Computed properties of SrCd2PAs (P4mm)

This crystal was modelled from SrMg2PAs (P4mm; itself a randomly generated crystal) by replacing Mg by Cd.

Structure relaxed by r2SCAN in our DFT code. Also run on that structure: the hybrid HSE03 (our DFT code). Relaxed separately: PBEsol (our DFT code) and the machine-learned potential PET-OMAD-S.

Computing times, on virtual CPUs of a shared Intel Xeon (Granite Rapids) server
Method | k-points | One run
r2SCAN (our DFT code) | 9×9×6 | 83 s on 1 CPU
r2SCAN (VASP) | 9×9×6 | not given
PBEsol (our DFT code) | 9×9×6 | 53 s on 1 CPU
HSE03 (our DFT code) | 5×5×3 | 1.8 min on 2 CPUs
PET-OMAD-S | n/a | under 1 s on 1 CPU
One run is the wall time to compute the 5-atom cell from scratch, at fixed geometry with those k-points, plus any analysis of its bands, orbitals and charges, which differs between methods.

The formation energy's elemental references include orthorhombic P.

The crystal is tetragonal (P4mm). Its primitive cell in extended XYZ format, in Å:
5
Lattice="4.4207 0 0 0 4.4207 0 0 0 7.1624" pbc="T T T"
Cd 0 2.21 4.042
Cd 2.21 0 4.042
P 2.21 2.21 2.708
As 0 0 5.948
Sr 2.21 2.21 6.898

At 0 K, PET-OMAD-S finds almost no stiffness against one strain.

Property | r2SCAN | HSE03 | PBEsol | PET-OMAD-S
Band gap (eV) | 1.09 | 1.25 | 0.66 | n/a
Formation energy (eV/atom) | −0.614 | n/a | −0.470 | −0.467
Volume per atom (Å³) | 27.99 | n/a | 27.04 | 27.12
Harmonic-mean electron mass (m_e) | 0.249 | n/a | 0.234 | n/a

In r2SCAN the gap is nearly direct; the valence edge is mainly As p and P p; the conduction edge is mainly Cd s and Sr d.